Relaxed structures from a DFT study of C on In's site at the intrinsic stacking fault on (111) in InP (F-43m)

They can include metastable forms, forms that only their symmetry keeps from distorting, and reference structures, such as a clean host or a free molecule. Many lattices were held, and may come from another functional. Learned potentials proposed many of the starting structures, and made any amorphous part.

A periodic cell with the fault and a point defect at one site (1 C, 95 In and 96 P atoms, charge +1), relaxed in r2SCAN:
192
Lattice="12.6145 -7.283 0 0 14.566 0 0 0 27.4822" pbc="T T T"
In 8.406 0 -0.001
In 12.613 -0.005 -0.002
In 10.513 3.641 -0.001
In 4.204 7.279 -0.001
In 8.41 7.283 -0.001
In 6.303 10.924 -0.003
P 10.499 -3.636 2.559
P 4.205 -0.003 2.564
P 8.412 -0.005 2.583
P 2.101 3.64 2.564
P 6.317 3.646 2.559
P 10.507 3.638 2.583
P 0 7.285 2.582
P 4.203 7.285 2.583
P 8.405 7.278 2.583
P 2.102 10.909 2.559
P 6.31 10.921 2.582
P -0.001 14.564 2.565
In 12.602 -4.85 3.406
In 6.304 -1.215 3.432
In 10.518 -1.217 3.447
In 4.215 2.432 3.406
In 8.403 2.421 3.447
In 12.612 2.432 3.448
In 2.101 6.065 3.433
In 6.3 6.065 3.447
In 10.514 6.069 3.433
In 4.206 9.716 3.447
In 8.414 9.704 3.447
In 2.102 13.336 3.406
P 12.599 -4.847 5.988
P 6.31 -1.215 6.017
P 10.531 -1.221 6.037
P 4.22 2.435 5.989
P 8.396 2.415 6.037
P 12.612 2.445 6.037
P 2.103 6.07 6.017
P 6.29 6.062 6.037
P 10.511 6.067 6.017
P 4.209 9.728 6.037
P 8.424 9.698 6.037
P 2.103 13.333 5.988
In 2.102 1.212 6.75
In 4.208 -2.403 6.9
In 8.414 -2.43 6.868
In 6.286 1.199 6.901
In 10.513 1.213 6.887
In 0.024 4.844 6.9
In 4.182 4.843 6.901
In 8.407 4.853 6.868
In 2.104 8.5 6.868
In 6.308 8.496 6.887
In 10.534 8.482 6.9
In -0.001 12.162 6.901
P 2.104 1.214 9.322
P 8.404 -2.423 9.447
P 8.419 4.86 9.447
P 2.104 8.489 9.447
P 10.565 -6.09 9.499
P 4.199 -2.373 9.499
P 6.258 1.194 9.5
P 10.514 1.214 9.475
P 0.045 4.823 9.499
P 4.163 4.822 9.5
P 6.309 8.497 9.475
P 0.009 12.193 9.499
In 6.297 -3.627 10.318
In 10.51 -3.639 10.28
In 8.393 0.004 10.318
In 6.313 3.644 10.282
In 10.526 3.656 10.318
In 0.008 7.266 10.318
In 4.2 7.266 10.318
In 8.43 7.287 10.318
In 2.104 10.921 10.28
In 0.111 0.063 10.392
In 4.098 0.063 10.392
In 2.104 3.517 10.392
P 6.221 -3.571 12.901
P 10.471 -3.615 12.858
P 8.307 0.043 12.901
P 6.351 3.667 12.859
P 10.602 3.712 12.901
P 0.017 7.175 12.901
P 4.191 7.173 12.901
P 8.515 7.326 12.901
P 2.105 10.876 12.858
P 0.478 0.276 13.057
P 3.729 0.276 13.056
P 2.103 3.093 13.055
In 8.367 -2.401 13.748
C 2.102 1.215 13.706
In 10.513 1.215 13.724
In 8.455 4.882 13.748
In 2.104 8.447 13.748
In 6.308 8.498 13.724
In 10.659 -6.001 13.757
In 4.076 -2.334 13.758
In 6.162 1.281 13.757
In 0.016 4.699 13.757
In 4.19 4.697 13.757
In 0.132 12.231 13.758
P 2.103 1.215 15.723
P 10.513 -6.054 16.315
P 8.409 -2.425 16.321
P 12.604 -2.431 16.315
P 6.308 1.228 16.315
P 10.513 1.216 16.301
P 4.216 4.851 16.315
P 8.412 4.858 16.321
P 2.103 8.497 16.32
P 6.308 8.499 16.301
P 0.012 12.134 16.315
P 4.195 12.133 16.315
In 0.051 0.031 17.008
In 4.156 0.03 17.008
In 2.102 3.586 17.008
In 6.311 -3.643 17.17
In 10.506 -3.636 17.194
In 8.414 0.002 17.169
In 6.314 3.647 17.194
In 10.511 3.64 17.169
In -0.001 7.289 17.17
In 4.208 7.288 17.169
In 8.407 7.284 17.169
In 2.104 10.918 17.194
P 0.048 0.029 19.614
P 4.156 0.029 19.614
P 2.102 3.586 19.614
P 8.401 0.012 19.737
P 12.609 -0.011 19.738
P 10.526 3.644 19.737
P 4.21 7.271 19.737
P 8.418 7.295 19.737
P 6.294 10.927 19.738
P 10.507 -3.637 19.756
P 6.311 3.645 19.757
P 2.102 10.92 19.757
In 6.265 -1.188 20.537
In 2.102 6.021 20.538
In 10.553 6.094 20.538
In 8.4 -4.845 20.61
In 2.102 -1.201 20.57
In 10.499 -1.208 20.609
In 0.01 2.423 20.57
In 4.194 2.422 20.57
In 8.42 2.438 20.609
In 6.32 6.075 20.609
In 0.003 9.7 20.61
In 4.202 9.698 20.609
P 2.101 -1.208 23.148
P 6.284 -1.201 23.126
P 0.004 2.424 23.148
P 4.198 2.424 23.148
P 2.101 6.043 23.126
P 10.533 6.082 23.126
P 8.404 -4.852 23.181
P 10.504 -1.212 23.181
P 8.414 2.431 23.18
P 6.312 6.071 23.18
P 0 9.704 23.181
P 4.202 9.703 23.181
In 10.515 -6.068 24.024
In 4.2 -2.426 24.023
In 8.385 -2.415 24.018
In 2.101 1.213 24.028
In 6.303 1.216 24.024
In 10.511 1.213 24.049
In -0.001 4.85 24.023
In 4.204 4.851 24.023
In 8.431 4.868 24.018
In 2.101 8.47 24.018
In 6.306 8.496 24.048
In 0.003 12.141 24.024
P 8.394 -2.422 26.6
P 12.612 -2.43 26.604
P 2.101 1.212 26.605
P 6.307 1.213 26.604
P 10.511 1.212 26.625
P 4.205 4.854 26.604
P 8.422 4.861 26.6
P 2.101 8.479 26.6
P 6.306 8.495 26.625
P 10.51 8.496 26.605
P -0.001 12.136 26.605
P 4.202 12.135 26.603
In 10.5 -3.637 27.457
In 4.204 -0.002 27.466
In 2.101 3.641 27.466
In 6.316 3.646 27.457
In 12.612 7.281 27.467
In 2.101 10.911 27.457

A periodic cell with the fault and a point defect at one site (1 C, 95 In and 96 P atoms, charge +1), relaxed in r2SCAN:
192
Lattice="12.6145 -7.283 0 0 14.566 0 0 0 27.4822" pbc="T T T"
In 10.508 -3.642 0
In 4.206 0.001 0
In 12.613 0.014 0.015
In 2.103 3.642 0
In 6.292 3.632 0.015
In 10.51 3.637 0
In 8.405 7.283 0
In 2.101 10.92 0
In 6.319 10.915 0.015
P 10.51 -3.635 2.586
P 4.211 -0.005 2.586
P 8.409 -0.001 2.564
P 2.102 3.648 2.586
P 6.271 3.62 2.606
P 10.504 3.636 2.587
P -0.001 7.323 2.606
P 4.204 7.282 2.564
P 8.401 7.278 2.587
P 2.108 10.919 2.587
P 6.342 10.903 2.606
P -0.001 14.565 2.57
In 6.319 -1.225 3.431
In 10.513 -1.198 3.431
In -0.001 2.427 3.417
In 8.393 2.42 3.431
In 2.099 6.085 3.431
In 6.293 6.058 3.431
In 10.511 6.068 3.417
In 4.219 9.703 3.431
In 2.102 13.351 3.417
In 4.166 2.405 3.496
In 8.447 9.688 3.496
In -0.001 9.754 3.496
P 2.116 -1.222 6.005
P 6.335 -1.229 6.012
P 10.511 -1.183 6.012
P 0 2.443 6.005
P 8.383 2.411 6.012
P 2.104 6.1 6.012
P 6.28 6.054 6.012
P 10.499 6.061 6.005
P 4.231 9.694 6.012
P 8.493 -4.904 6.107
P 4.122 2.379 6.106
P 0 9.807 6.107
In 4.227 -2.441 6.835
In 8.388 4.842 6.835
In 0 4.881 6.835
In 8.439 -2.444 6.881
In 6.279 1.197 6.881
In 10.512 1.247 6.881
In 4.176 4.839 6.881
In 2.103 8.53 6.881
In 6.336 8.48 6.881
In 10.627 -6.135 6.963
In 1.989 1.148 6.963
In 0 12.27 6.963
P 4.242 -2.448 9.407
P 8.375 4.835 9.407
P 0.001 4.898 9.407
P 8.501 -2.488 9.457
P 6.21 1.168 9.457
P 10.522 1.324 9.457
P 4.116 4.794 9.457
P 6.408 8.451 9.457
P 2.096 8.607 9.457
P 10.989 -6.343 9.625
P 1.629 0.941 9.626
P 0.001 12.688 9.626
In 6.353 -3.666 10.29
In 10.641 -3.735 10.319
In 4.061 -0.063 10.319
C 0.002 0.002 10.282
In 8.412 0.001 10.295
In 1.976 3.548 10.319
In 6.265 3.617 10.29
In 10.532 3.801 10.319
In 8.557 7.22 10.319
In 0.002 7.335 10.29
In 4.207 7.284 10.295
In 2.086 11.083 10.319
P 0.002 0.001 12.3
P 6.308 -3.639 12.864
P 10.521 -3.633 12.874
P 4.21 -0.009 12.874
P 8.412 0.001 12.871
P 6.311 3.644 12.864
P 10.504 3.645 12.875
P 2.098 3.651 12.874
P 0.002 7.282 12.864
P 4.207 7.284 12.871
P 8.409 7.274 12.875
P 2.115 10.928 12.874
In 10.56 -6.095 13.578
In 2.058 1.188 13.578
In 0.002 12.193 13.578
In 4.213 -2.43 13.748
In 8.401 -2.427 13.734
In 6.314 1.224 13.734
In 10.52 1.207 13.734
In 0.002 4.864 13.748
In 4.217 4.856 13.734
In 8.405 4.853 13.748
In 2.098 8.489 13.734
In 6.305 8.507 13.734
P 10.557 -6.093 16.191
P 2.061 1.19 16.191
P 0.002 12.189 16.191
P 4.214 -2.431 16.314
P 8.416 -2.431 16.308
P 6.303 1.212 16.308
P 10.515 1.221 16.308
P 0.002 4.865 16.314
P 4.201 4.852 16.308
P 8.404 4.852 16.314
P 2.103 8.504 16.308
P 6.315 8.495 16.308
In 10.522 -3.672 17.125
In 4.175 0.01 17.125
In 2.096 3.611 17.125
In 10.537 3.665 17.125
In 8.443 7.293 17.125
In 2.081 10.948 17.125
In 6.316 -3.645 17.177
In 0.002 0.001 17.172
In 8.411 0.001 17.171
In 6.302 3.638 17.177
In 0.002 7.292 17.177
In 4.207 7.284 17.171
P 10.513 -3.657 19.709
P 6.306 -3.64 19.746
P 0 0 19.74
P 4.191 0.008 19.709
P 8.41 0 19.742
P 2.103 3.626 19.709
P 6.31 3.643 19.746
P 10.526 3.649 19.709
P 0 7.28 19.746
P 4.205 7.283 19.742
P 8.424 7.29 19.709
P 2.089 10.932 19.709
In 8.413 -4.857 20.597
In 2.106 -1.216 20.599
In 6.295 -1.205 20.59
In 10.512 -1.229 20.59
In 0 2.431 20.599
In 4.203 2.426 20.597
In 8.424 2.434 20.59
In 2.104 6.054 20.59
In 6.321 6.077 20.59
In 10.51 6.067 20.599
In 0 9.713 20.597
In 4.192 9.717 20.59
P 6.3 -1.212 23.171
P 10.512 -1.222 23.171
P -0.001 2.43 23.179
P 4.203 2.426 23.173
P 8.415 2.43 23.171
P 2.101 6.061 23.171
P 6.313 6.071 23.171
P 10.509 6.066 23.179
P -0.001 9.711 23.173
P 4.198 9.713 23.171
P 8.41 9.709 23.173
P 2.105 13.349 23.179
In 10.511 -6.07 24.039
In 8.404 -2.428 24.032
In 2.102 1.213 24.039
In 6.309 1.217 24.032
In 10.513 1.209 24.032
In 4.208 4.855 24.032
In 2.1 8.492 24.032
In 6.304 8.499 24.032
In -0.001 12.137 24.039
In -0.001 4.857 24.051
In 8.407 4.853 24.051
In 4.206 12.136 24.051
P 8.407 -2.431 26.614
P 12.612 -2.419 26.637
P 2.103 1.214 26.62
P 6.305 1.213 26.614
P 10.512 1.212 26.614
P 8.4 4.849 26.637
P 4.204 4.852 26.614
P 12.613 4.851 26.62
P 2.099 8.495 26.614
P 6.307 8.496 26.614
P 10.508 8.496 26.62
P 4.211 12.132 26.637
In 8.408 -0.002 27.466
In 4.204 7.281 27.467
In 12.613 7.281 27.469

A periodic cell with the fault and a point defect at one site (1 C, 95 In and 96 P atoms, charge +1), relaxed in r2SCAN:
192
Lattice="12.6145 -7.283 0 0 14.566 0 0 0 27.4822" pbc="T T T"
In 8.41 -0.003 0.006
In 4.204 7.284 0.006
P 10.496 -3.649 2.557
P 4.198 -0.004 2.568
P 8.408 -0.014 2.589
P 12.606 -0.015 2.572
P 2.096 3.638 2.568
P 6.303 3.639 2.567
P 10.496 3.631 2.567
P 4.192 7.289 2.589
P 8.393 7.274 2.568
P 12.608 7.279 2.563
P 2.088 10.914 2.558
P 6.29 10.924 2.572
In 12.601 -4.856 3.416
In 6.295 -1.218 3.44
In 10.513 -1.234 3.45
In 4.199 2.424 3.424
In 8.395 2.415 3.442
In 12.599 2.416 3.42
In 2.093 6.06 3.44
In 6.289 6.063 3.442
In 10.501 6.063 3.412
In 4.188 9.721 3.45
In 8.392 9.703 3.42
In 2.095 13.34 3.416
P 12.587 -4.864 5.996
P 10.52 -1.253 6.039
P 6.29 -1.224 6.024
P 4.185 2.416 6.009
P 8.381 2.403 6.029
P 12.586 2.409 5.998
P 2.085 6.06 6.024
P 6.271 6.056 6.029
P 10.491 6.056 5.987
P 4.175 9.737 6.039
P 8.38 9.695 5.998
P 2.081 13.332 5.997
In 2.073 1.197 6.823
In 8.391 4.845 6.848
In 12.587 4.839 6.849
In 10.485 8.48 6.849
In 4.182 -2.396 6.922
In 8.394 -2.449 6.866
In 6.269 1.195 6.893
In 10.493 1.185 6.866
In 0.016 4.819 6.922
In 4.17 4.832 6.893
In 2.076 8.494 6.867
In 6.273 8.495 6.866
P 8.385 -2.459 9.447
P 1.962 1.132 9.399
P 10.485 1.158 9.449
P 12.577 4.821 9.42
P 8.404 4.851 9.423
P 2.064 8.49 9.447
P 6.246 8.501 9.449
P 10.464 8.48 9.419
P 4.171 -2.348 9.531
P 6.237 1.192 9.493
P 0.053 4.785 9.531
P 4.151 4.805 9.493
In 10.501 -3.667 10.291
In 8.364 -0.032 10.294
In 12.601 -0.045 10.32
In 6.311 3.643 10.267
In 10.489 3.596 10.28
In 4.155 7.259 10.294
In 8.36 7.285 10.279
In 2.076 10.926 10.291
In 6.262 10.934 10.32
In 4.061 0.116 10.394
In 2.131 3.458 10.394
In 12.486 7.208 10.393
P 10.501 -3.69 12.871
P 6.194 -3.551 12.906
P 8.341 -0.037 12.879
P 0.113 0.064 12.908
P 10.494 3.568 12.86
P 6.339 3.659 12.851
P 0.023 7.139 12.906
P 4.139 7.241 12.879
P 8.338 7.302 12.86
P 2.056 10.938 12.871
P 3.857 0.389 13.126
P 2.267 3.144 13.126
In 12.548 4.93 13.625
In 10.544 8.4 13.625
In 8.392 -2.466 13.741
In 10.505 1.133 13.722
In 8.442 4.873 13.719
In 2.061 8.499 13.741
In 6.234 8.53 13.722
In 4.06 -2.307 13.804
In 6.32 1.287 13.78
In 0.032 4.668 13.804
In 4.275 4.829 13.78
C 2.759 1.592 13.974
P 2.352 1.357 15.735
P 10.529 -6.035 16.228
P 0.039 12.134 16.229
P 8.438 -2.419 16.318
P 6.388 1.249 16.333
P 10.552 1.229 16.3
P 4.278 4.905 16.333
P 8.447 4.876 16.299
P 2.126 8.515 16.318
P 6.342 8.522 16.3
P 4.219 -2.419 16.351
P 0.016 4.861 16.351
In 12.602 7.274 17.002
In 4.251 0.038 17.061
In 2.16 3.661 17.062
In 6.343 -3.63 17.182
In 10.524 -3.648 17.186
In 8.477 0 17.188
In 6.361 3.671 17.204
In 10.547 3.664 17.158
In 0.029 7.306 17.182
In 4.24 7.339 17.188
In 8.448 7.301 17.158
In 2.104 10.937 17.186
P 0.074 0.041 19.599
P 4.196 0.041 19.65
P 2.134 3.612 19.65
P 6.317 -3.628 19.748
P 10.547 3.655 19.727
P 0.017 7.283 19.748
P 8.44 7.304 19.727
P 10.526 -3.637 19.75
P 8.431 0.015 19.751
P 6.34 3.659 19.764
P 4.23 7.292 19.751
P 2.114 10.932 19.75
In 10.57 6.101 20.535
In 8.421 -4.841 20.615
In 2.125 -1.194 20.567
In 6.3 -1.184 20.563
In 10.527 -1.21 20.615
In 0.03 2.435 20.567
In 4.227 2.439 20.591
In 8.446 2.445 20.611
In 2.125 6.046 20.563
In 6.342 6.09 20.611
In 0.019 9.711 20.615
In 4.217 9.72 20.615
P 2.111 -1.199 23.144
P 6.302 -1.197 23.145
P 0.018 2.426 23.143
P 2.115 6.054 23.145
P 10.546 6.088 23.122
P 8.415 -4.849 23.184
P 10.519 -1.213 23.184
P 4.216 2.433 23.164
P 8.428 2.436 23.181
P 6.325 6.08 23.181
P 0.009 9.711 23.184
P 4.21 9.715 23.184
In 10.528 -6.063 24.024
In 4.207 -2.416 24.025
In 8.402 -2.415 24.029
In 2.114 1.22 24.03
In 6.319 1.222 24.035
In 10.522 1.214 24.049
In 0.012 4.85 24.025
In 4.219 4.86 24.036
In 8.442 4.873 24.016
In 2.11 8.482 24.029
In 6.313 8.504 24.049
In 0.014 12.147 24.024
P 10.514 -6.071 26.601
P 4.199 -2.423 26.602
P 8.4 -2.423 26.607
P 2.105 1.215 26.606
P 6.313 1.215 26.613
P 10.513 1.209 26.623
P 0.002 4.847 26.602
P 4.21 4.859 26.613
P 8.421 4.861 26.595
P 2.102 8.485 26.607
P 6.304 8.499 26.623
P 0 12.14 26.601
In 6.298 -3.636 27.475
In 10.506 -3.641 27.459
In 0.002 0.001 27.468
In 4.207 0.002 27.471
In 2.106 3.641 27.471
In 6.318 3.647 27.467
In 10.513 3.64 27.471
In 0 7.271 27.475
In 8.41 7.283 27.471
In 2.1 10.918 27.46

A periodic cell with the fault and a point defect at one site (1 C, 95 In and 96 P atoms, charge +1), relaxed in r2SCAN:
192
Lattice="12.6145 -7.283 0 0 14.566 0 0 0 27.4822" pbc="T T T"
In 6.334 -3.645 0.023
In 10.524 -3.633 0.007
In 4.217 0.001 0.008
In 2.11 3.652 0.008
In 0.011 7.307 0.023
In 2.115 10.93 0.006
P 6.367 -3.652 2.613
P 10.545 -3.623 2.591
P 0.03 0.017 2.573
P 4.229 0.005 2.592
P 8.427 0.007 2.567
P 2.119 3.66 2.592
P 6.333 3.656 2.554
P 10.544 3.651 2.569
P 0.021 7.34 2.613
P 4.22 7.295 2.567
P 8.434 7.305 2.57
P 2.135 10.943 2.591
In 6.337 -1.214 3.443
In 10.536 -1.187 3.433
In 4.235 2.445 3.423
In 8.433 2.439 3.405
In 2.117 6.094 3.442
In 6.329 6.083 3.405
In 10.538 6.084 3.391
In 4.24 9.718 3.433
In 8.481 -4.86 3.5
In 2.12 -1.199 3.457
In 0.022 2.435 3.457
In 0.032 9.774 3.5
P 2.135 -1.153 6.045
P 6.349 -1.225 6.026
P 10.54 -1.176 6.013
P 0.07 2.424 6.045
P 8.449 2.429 5.982
P 4.268 2.464 5.993
P 2.114 6.109 6.026
P 6.329 6.101 5.982
P 10.506 6.064 5.978
P 4.253 9.715 6.013
P 8.548 -4.888 6.113
P 0.042 9.845 6.113
In 6.351 1.22 6.847
In 4.233 4.889 6.847
In 8.402 4.85 6.821
In 4.221 -2.423 6.854
In 8.465 -2.428 6.886
In 10.563 1.258 6.857
In 0.012 4.866 6.853
In 2.13 8.543 6.885
In 6.371 8.517 6.857
In 10.669 -6.16 6.965
In 2.207 1.273 6.965
In 0.002 12.319 6.966
P 4.214 -2.385 9.428
P 6.376 1.193 9.421
P 10.567 1.255 9.437
P 0.042 4.84 9.428
P 8.387 4.841 9.399
P 4.222 4.924 9.421
P 6.371 8.523 9.438
P 8.526 -2.516 9.467
P 1.979 1.141 9.48
P 2.085 8.64 9.467
P 12.46 5.35 9.693
P 10.865 8.113 9.692
In 4.168 0.092 10.182
In 2.165 3.562 10.182
In 6.327 -3.611 10.29
In 8.477 -0.035 10.29
In 6.28 3.625 10.271
In 10.451 3.669 10.336
In 8.403 7.215 10.336
In 0.037 7.284 10.29
In 4.209 7.358 10.291
In 10.657 -3.765 10.372
In 2.069 11.109 10.372
C 11.957 6.902 10.546
P 12.353 7.131 12.304
P 4.19 -0.038 12.789
P 2.063 3.645 12.789
P 10.491 -3.651 12.915
P 8.372 -0.027 12.869
P 12.588 -0.025 12.868
P 6.272 3.62 12.852
P 10.437 3.584 12.89
P 8.323 7.246 12.89
P 4.164 7.262 12.869
P 2.085 10.909 12.915
P 6.274 10.912 12.868
In 2.135 1.232 13.585
In 12.556 4.824 13.628
In 10.457 8.459 13.628
In 8.364 -2.444 13.747
In 12.609 -2.443 13.747
In 6.269 1.2 13.725
In 4.175 4.826 13.726
In 2.066 8.463 13.748
In 4.19 12.14 13.748
In 10.48 1.152 13.755
In 8.357 4.824 13.764
In 6.238 8.499 13.755
P 2.037 1.175 16.185
P 12.584 4.874 16.222
P 10.513 8.46 16.223
P 8.389 -2.447 16.319
P 12.596 -2.437 16.315
P 6.277 1.198 16.302
P 10.489 1.197 16.324
P 4.176 4.837 16.302
P 8.377 4.836 16.327
P 2.076 8.487 16.32
P 6.281 8.485 16.324
P 4.189 12.126 16.315
In 10.498 -3.679 17.138
In 4.156 -0.004 17.132
In 2.075 3.601 17.132
In 10.502 3.638 17.146
In 8.402 7.275 17.147
In 2.064 10.93 17.138
In 8.381 -0.016 17.18
In 12.594 -0.012 17.188
In 6.272 3.62 17.18
In 4.177 7.265 17.18
In 12.584 7.265 17.168
In 6.288 10.912 17.188
P 10.499 -3.663 19.718
P 4.177 0.002 19.713
P 8.392 -0.008 19.749
P 2.09 3.617 19.713
P 6.295 3.634 19.748
P 10.508 3.638 19.723
P 4.189 7.272 19.749
P 8.405 7.282 19.724
P 12.606 7.278 19.734
P 2.077 10.923 19.718
P 12.6 -0.012 19.755
P 6.289 10.918 19.755
In 12.603 -4.859 20.603
In 6.28 -1.213 20.598
In 10.496 -1.235 20.599
In 4.191 2.419 20.604
In 8.406 2.425 20.599
In 12.603 2.422 20.604
In 2.089 6.046 20.598
In 6.303 6.067 20.599
In 10.501 6.063 20.598
In 4.179 9.707 20.599
In 8.399 9.704 20.604
In 2.094 13.343 20.603
P 2.107 -1.214 23.18
P 6.299 -1.214 23.176
P 10.509 -1.221 23.177
P 0.002 2.432 23.18
P 4.203 2.427 23.177
P 8.412 2.429 23.176
P 12.613 2.429 23.178
P 2.099 6.062 23.176
P 6.31 6.071 23.176
P 10.515 6.071 23.173
P 4.196 9.712 23.177
P 8.41 9.709 23.178
In 10.516 -6.067 24.039
In 8.404 -2.429 24.04
In 2.104 1.215 24.045
In 6.308 1.214 24.037
In 10.513 1.209 24.037
In 4.205 4.856 24.037
In 8.414 4.858 24.038
In 2.098 8.493 24.039
In 6.304 8.5 24.037
In 0.003 12.14 24.039
In 12.613 -2.424 24.056
In 4.206 12.135 24.055
P 10.529 -6.058 26.617
P 4.226 -2.43 26.638
P 8.42 -2.426 26.619
P 2.119 1.223 26.624
P 6.314 1.217 26.615
P 10.522 1.218 26.616
P 0.009 4.875 26.638
P 4.212 4.86 26.615
P 8.428 4.866 26.616
P 2.109 8.505 26.619
P 6.316 8.504 26.616
P 0.018 12.147 26.617
In 0.017 0.01 27.474
In 8.419 0.004 27.471
In 10.532 3.646 27.469
In 6.322 3.65 27.461
In 4.213 7.289 27.471
In 8.424 7.298 27.469

A periodic cell with the fault and a point defect at one site (1 C, 95 In and 96 P atoms, charge +1), relaxed in r2SCAN:
192
Lattice="12.6145 -7.283 0 0 14.566 0 0 0 27.4822" pbc="T T T"
In 8.411 -0.001 0
In 4.206 7.282 0
P 6.295 -3.635 2.549
P 6.322 3.648 2.549
P 0.001 7.266 2.549
P 10.513 -3.643 2.551
P 0.002 -0.001 2.555
P 4.208 0 2.55
P 8.411 -0.001 2.579
P 2.105 3.641 2.55
P 10.514 3.639 2.551
P 4.206 7.282 2.579
P 8.411 7.283 2.551
P 2.104 10.922 2.551
In 8.402 -4.851 3.404
In 2.107 -1.216 3.414
In 6.305 -1.215 3.432
In 10.516 -1.219 3.432
In 0.002 2.429 3.414
In 4.216 2.432 3.404
In 8.414 2.431 3.432
In 2.102 6.064 3.432
In 6.314 6.069 3.432
In 10.512 6.067 3.414
In 0.002 9.699 3.404
In 4.204 9.713 3.432
P 8.4 -4.849 5.988
P 2.107 -1.216 5.995
P 6.308 -1.218 6.016
P 10.518 -1.214 6.017
P 0.002 2.431 5.995
P 4.219 2.434 5.988
P 8.409 2.431 6.017
P 2.1 6.069 6.017
P 6.311 6.065 6.017
P 10.511 6.067 5.995
P 0.002 9.697 5.988
P 4.209 9.714 6.017
In 10.504 -6.063 6.831
In 2.115 1.22 6.831
In 0.002 12.126 6.831
In 4.202 -2.425 6.882
In 8.416 -2.429 6.874
In 6.306 1.21 6.874
In 10.513 1.218 6.874
In 0.002 4.849 6.883
In 4.203 4.854 6.874
In 8.417 4.858 6.883
In 2.106 8.502 6.874
In 6.313 8.493 6.874
P 10.501 -6.061 9.412
P 2.117 1.222 9.411
P 0.002 12.124 9.412
P 4.199 -2.422 9.472
P 8.424 -2.432 9.461
P 6.299 1.206 9.462
P 10.512 1.228 9.462
P 0.002 4.847 9.472
P 4.195 4.852 9.462
P 8.42 4.861 9.472
P 2.107 8.511 9.461
P 6.32 8.489 9.462
In 0.002 0.001 10.186
In 10.519 -3.662 10.339
In 6.312 -3.642 10.305
In 4.186 0.008 10.338
In 8.412 0.001 10.318
In 2.1 3.621 10.339
In 6.308 3.641 10.304
In 10.531 3.657 10.339
In 0.003 7.287 10.304
In 4.207 7.284 10.318
In 8.433 7.291 10.339
In 2.089 10.94 10.339
P 0.002 0.002 12.764
P 10.519 -3.696 12.944
P 6.31 -3.641 12.89
P 4.155 0.024 12.944
P 8.411 0.002 12.911
P 2.098 3.588 12.944
P 6.307 3.642 12.89
P 10.559 3.676 12.945
P 0.001 7.286 12.89
P 4.207 7.284 12.911
P 8.463 7.307 12.945
P 2.059 10.959 12.944
In 4.206 -2.426 13.731
In 0.001 4.856 13.732
In 8.412 4.857 13.731
In 10.623 -6.131 13.834
In 8.419 -2.44 13.755
In 1.995 1.153 13.834
In 6.292 1.214 13.754
In 10.521 1.229 13.755
In 4.198 4.843 13.755
In 2.096 8.512 13.754
In 6.325 8.498 13.755
In 0.002 12.266 13.834
P 8.491 -2.491 16.337
P 4.238 -2.445 16.314
P 6.211 1.178 16.336
P 10.53 1.318 16.337
P 4.125 4.791 16.337
P 8.38 4.838 16.314
P 0.001 4.894 16.314
P 6.406 8.461 16.337
P 2.088 8.6 16.336
P 10.987 -6.341 16.499
P 1.631 0.943 16.499
P 0.002 12.686 16.499
In 6.348 -3.662 17.182
In 10.625 -3.74 17.191
C 0.002 0.002 17.161
In 4.063 -0.047 17.191
In 8.411 0.002 17.16
In 1.99 3.544 17.192
In 6.27 3.62 17.182
In 10.544 3.791 17.191
In 8.554 7.237 17.191
In 0.001 7.33 17.182
In 4.207 7.284 17.16
In 2.074 11.072 17.191
P 0.001 0.001 19.15
P 6.307 -3.64 19.749
P 10.501 -3.646 19.743
P 4.206 0.014 19.743
P 8.41 0.001 19.73
P 2.114 3.637 19.743
P 6.309 3.643 19.749
P 10.523 3.635 19.743
P 0.001 7.283 19.749
P 4.205 7.284 19.73
P 8.409 7.297 19.743
P 2.093 10.918 19.743
In 2.055 -1.185 20.438
In 0 2.373 20.438
In 10.561 6.098 20.438
In 8.402 -4.85 20.619
In 6.312 -1.213 20.6
In 10.511 -1.209 20.6
In 4.214 2.433 20.619
In 8.408 2.425 20.6
In 2.105 6.073 20.6
In 6.304 6.07 20.6
In 0.001 9.702 20.619
In 4.207 9.708 20.6
P 2.054 -1.186 23.044
P 0.001 2.371 23.044
P 10.562 6.097 23.044
P 8.408 -4.854 23.184
P 6.301 -1.204 23.168
P 10.508 -1.226 23.168
P 4.208 2.429 23.184
P 8.423 2.429 23.168
P 2.108 6.057 23.168
P 6.315 6.079 23.168
P 0.001 9.708 23.184
P 4.193 9.712 23.168
In 10.524 -6.076 24.001
In 4.163 -2.404 23.967
In 8.399 -2.425 24.04
In 2.092 1.207 24.001
In 6.316 1.222 24.04
In 10.516 1.202 24.04
In 0.001 4.806 23.967
In 4.217 4.858 24.04
In 8.453 4.879 23.967
In 2.1 8.485 24.04
In 6.3 8.505 24.04
In 0.001 12.151 24.001
P 10.519 -6.074 26.579
P 4.184 -2.416 26.555
P 8.404 -2.426 26.611
P 2.098 1.209 26.578
P 6.315 1.217 26.611
P 10.514 1.205 26.611
P 0.001 4.828 26.555
P 4.213 4.857 26.611
P 8.433 4.867 26.555
P 2.103 8.488 26.611
P 6.302 8.5 26.611
P 0.001 12.144 26.579
In 6.286 -3.629 27.449
In 6.332 3.654 27.449
In 0.001 7.255 27.449
In 10.514 -3.647 27.453
In 0.001 -0.001 27.46
In 4.203 0.001 27.452
In 2.104 3.636 27.452
In 10.517 3.643 27.453
In 8.415 7.284 27.453
In 2.1 10.926 27.452
